Relaxed crystal structures

CrRuAl3 (Pm-3m), relaxed in r2SCAN:
{"group": "Pm-3m", "cell": {"a": 6.01}, "sites": [["Cr", "3c", 0, 0.5, 0.5], ["Ru", "3d", 0.5, 0, 0], ["Al", "1a", 0, 0, 0], ["Al", "8g", 0.2549, 0.2549, 0.2549]]}

CrRuAl3 (Cmcm), relaxed in r2SCAN:
{"group": "Cmcm", "cell": {"a": 4.349, "b": 14.741, "c": 4.342}, "sites": [["Cr", "4c", 0, 0.3482, 0.25], ["Ru", "4c", 0, 0.1446, 0.25], ["Al", "4c", 0, 0.7501, 0.25], ["Al", "4c", 0, 0.9462, 0.25], ["Al", "4c", 0, 0.5553, 0.25]]}

CrRuAl3 (P3m1), relaxed in r2SCAN:
{"group": "P3m1", "cell": {"a": 4.268, "c": 5.151}, "sites": [["Cr", "1b", "1/3", "2/3", 0.149], ["Ru", "1c", "2/3", "1/3", 0.8861], ["Al", "1a", 0, 0, -0.0643], ["Al", "1b", "1/3", "2/3", 0.6551], ["Al", "1c", "2/3", "1/3", 0.3894]]}

CrRuAl3 (P4mm), relaxed in r2SCAN:
{"group": "P4mm", "cell": {"a": 3.106, "c": 14.576}, "sites": [["Ru", "1a", 0, 0, 0], ["Al", "1b", 0.5, 0.5, 0.0941], ["Al", "1a", 0, 0, 0.2], ["Ru", "1b", 0.5, 0.5, 0.2875], ["Al", "1a", 0, 0, 0.3853], ["Cr", "1b", 0.5, 0.5, 0.4955], ["Al", "1a", 0, 0, 0.5957], ["Cr", "1b", 0.5, 0.5, 0.7005], ["Al", "1a", 0, 0, 0.8022], ["Al", "1b", 0.5, 0.5, 0.9097]]}

CrRuAl3 (P4mm), relaxed in r2SCAN:
{"group": "P4mm", "cell": {"a": 3.112, "c": 116.203}, "sites": [["Ru", "1a", 0, 0, 0], ["Al", "1b", 0.5, 0.5, 0.0116], ["Al", "1a", 0, 0, 0.0248], ["Ru", "1b", 0.5, 0.5, 0.0364], ["Al", "1a", 0, 0, 0.0479], ["Al", "1b", 0.5, 0.5, 0.0612], ["Ru", "1a", 0, 0, 0.0728], ["Al", "1b", 0.5, 0.5, 0.0844], ["Al", "1a", 0, 0, 0.0976], ["Ru", "1b", 0.5, 0.5, 0.1092], ["Al", "1a", 0, 0, 0.1208], ["Al", "1b", 0.5, 0.5, 0.1341], ["Ru", "1a", 0, 0, 0.1456], ["Al", "1b", 0.5, 0.5, 0.1572], ["Al", "1a", 0, 0, 0.1705], ["Ru", "1b", 0.5, 0.5, 0.1821], ["Al", "1a", 0, 0, 0.1937], ["Al", "1b", 0.5, 0.5, 0.2069], ["Ru", "1a", 0, 0, 0.2185], ["Al", "1b", 0.5, 0.5, 0.2301], ["Al", "1a", 0, 0, 0.2434], ["Ru", "1b", 0.5, 0.5, 0.2549], ["Al", "1a", 0, 0, 0.2665], ["Al", "1b", 0.5, 0.5, 0.2798], ["Ru", "1a", 0, 0, 0.2914], ["Al", "1b", 0.5, 0.5, 0.3029], ["Al", "1a", 0, 0, 0.3162], ["Ru", "1b", 0.5, 0.5, 0.3278], ["Al", "1a", 0, 0, 0.3394], ["Al", "1b", 0.5, 0.5, 0.3527], ["Ru", "1a", 0, 0, 0.3642], ["Al", "1b", 0.5, 0.5, 0.3758], ["Al", "1a", 0, 0, 0.3891], ["Ru", "1b", 0.5, 0.5, 0.4007], ["Al", "1a", 0, 0, 0.4123], ["Al", "1b", 0.5, 0.5, 0.4256], ["Ru", "1a", 0, 0, 0.4371], ["Al", "1b", 0.5, 0.5, 0.4487], ["Al", "1a", 0, 0, 0.462], ["Ru", "1b", 0.5, 0.5, 0.4735], ["Al", "1a", 0, 0, 0.4852], ["Al", "1b", 0.5, 0.5, 0.4985], ["Ru", "1a", 0, 0, 0.5099], ["Al", "1b", 0.5, 0.5, 0.5216], ["Al", "1a", 0, 0, 0.5349], ["Ru", "1b", 0.5, 0.5, 0.546], ["Al", "1a", 0, 0, 0.5582], ["Cr", "1b", 0.5, 0.5, 0.572], ["Al", "1a", 0, 0, 0.5845], ["Cr", "1b", 0.5, 0.5, 0.5977], ["Al", "1a", 0, 0, 0.6107], ["Cr", "1b", 0.5, 0.5, 0.6238], ["Al", "1a", 0, 0, 0.6368], ["Cr", "1b", 0.5, 0.5, 0.6499], ["Al", "1a", 0, 0, 0.6629], ["Cr", "1b", 0.5, 0.5, 0.6759], ["Al", "1a", 0, 0, 0.6889], ["Cr", "1b", 0.5, 0.5, 0.7019], ["Al", "1a", 0, 0, 0.715], ["Cr", "1b", 0.5, 0.5, 0.728], ["Al", "1a", 0, 0, 0.741], ["Cr", "1b", 0.5, 0.5, 0.754], ["Al", "1a", 0, 0, 0.767], ["Cr", "1b", 0.5, 0.5, 0.7801], ["Al", "1a", 0, 0, 0.7931], ["Cr", "1b", 0.5, 0.5, 0.8061], ["Al", "1a", 0, 0, 0.8191], ["Cr", "1b", 0.5, 0.5, 0.8321], ["Al", "1a", 0, 0, 0.8452], ["Cr", "1b", 0.5, 0.5, 0.8582], ["Al", "1a", 0, 0, 0.8712], ["Cr", "1b", 0.5, 0.5, 0.8842], ["Al", "1a", 0, 0, 0.8973], ["Cr", "1b", 0.5, 0.5, 0.9103], ["Al", "1a", 0, 0, 0.9234], ["Cr", "1b", 0.5, 0.5, 0.9364], ["Al", "1a", 0, 0, 0.9495], ["Cr", "1b", 0.5, 0.5, 0.9625], ["Al", "1a", 0, 0, 0.9752], ["Al", "1b", 0.5, 0.5, 0.9885]]}

CrRuAl3 (Cmmm), relaxed in r2SCAN:
{"group": "Cmmm", "cell": {"a": 4.401, "b": 22.303, "c": 8.622}, "sites": [["Ru", "2a", 0, 0, 0], ["Ru", "2c", 0.5, 0, 0.5], ["Al", "4k", 0, 0, 0.3423], ["Al", "4l", 0, 0.5, 0.1536], ["Ru", "4i", 0, 0.4007, 0], ["Ru", "4j", 0, 0.0978, 0.5], ["Al", "8n", 0, 0.4052, 0.3413], ["Al", "8n", 0, 0.1006, 0.1631], ["Cr", "4i", 0, 0.2022, 0], ["Cr", "8n", 0, 0.2061, 0.3311], ["Al", "8n", 0, 0.3039, 0.163], ["Al", "4j", 0, 0.3044, 0.5]]}

Cr3Ru2Al8 (I-43m), relaxed in r2SCAN:
{"group": "I-43m", "cell": {"a": 9.115}, "sites": [["Al", "8c", 0.1043, 0.1043, 0.1043], ["Ru", "8c", 0.8273, 0.8273, 0.8273], ["Cr", "12e", 0.3655, 0, 0], ["Al", "24g", 0.308, 0.308, 0.037]]}

CrRuAl3 (I4mm), relaxed in r2SCAN:
{"group": "I4mm", "cell": {"a": 3.095, "c": 14.702}, "sites": [["Al", "2a", 0, 0, 0], ["Ru", "2a", 0, 0, 0.5967], ["Al", "2a", 0, 0, 0.1839], ["Cr", "2a", 0, 0, 0.3916], ["Al", "2a", 0, 0, 0.792]]}

CrRuAl3 (P4mm), relaxed in r2SCAN:
{"group": "P4mm", "cell": {"a": 3.068, "c": 14.768}, "sites": [["Cr", "1a", 0, 0, 0], ["Al", "1b", 0.5, 0.5, 0.0937], ["Al", "1a", 0, 0, 0.2049], ["Cr", "1b", 0.5, 0.5, 0.3052], ["Al", "1a", 0, 0, 0.4156], ["Ru", "1b", 0.5, 0.5, 0.5041], ["Al", "1a", 0, 0, 0.6046], ["Ru", "1b", 0.5, 0.5, 0.7083], ["Al", "1a", 0, 0, 0.7917], ["Al", "1b", 0.5, 0.5, 0.9012]]}

CrRuAl3 (P4/nmm), relaxed in r2SCAN:
{"group": "P4/nmm", "origin": 2, "cell": {"a": 3.092, "c": 57.584}, "sites": [["Cr", "2c", 0.25, 0.25, 0.0116], ["Cr", "2c", 0.25, 0.25, 0.0643], ["Cr", "2c", 0.25, 0.25, 0.1656], ["Cr", "2c", 0.25, 0.25, 0.9125], ["Ru", "2c", 0.25, 0.25, 0.3153], ["Ru", "2c", 0.25, 0.25, 0.4631], ["Ru", "2c", 0.25, 0.25, 0.6108], ["Ru", "2c", 0.25, 0.25, 0.7586], ["Al", "2c", 0.25, 0.25, 0.1129], ["Al", "2c", 0.25, 0.25, 0.2178], ["Al", "2c", 0.25, 0.25, 0.2646], ["Al", "2c", 0.25, 0.25, 0.3656], ["Al", "2c", 0.25, 0.25, 0.4125], ["Al", "2c", 0.25, 0.25, 0.5136], ["Al", "2c", 0.25, 0.25, 0.5604], ["Al", "2c", 0.25, 0.25, 0.6615], ["Al", "2c", 0.25, 0.25, 0.7083], ["Al", "2c", 0.25, 0.25, 0.8098], ["Al", "2c", 0.25, 0.25, 0.8591], ["Al", "2c", 0.25, 0.25, 0.9619]]}
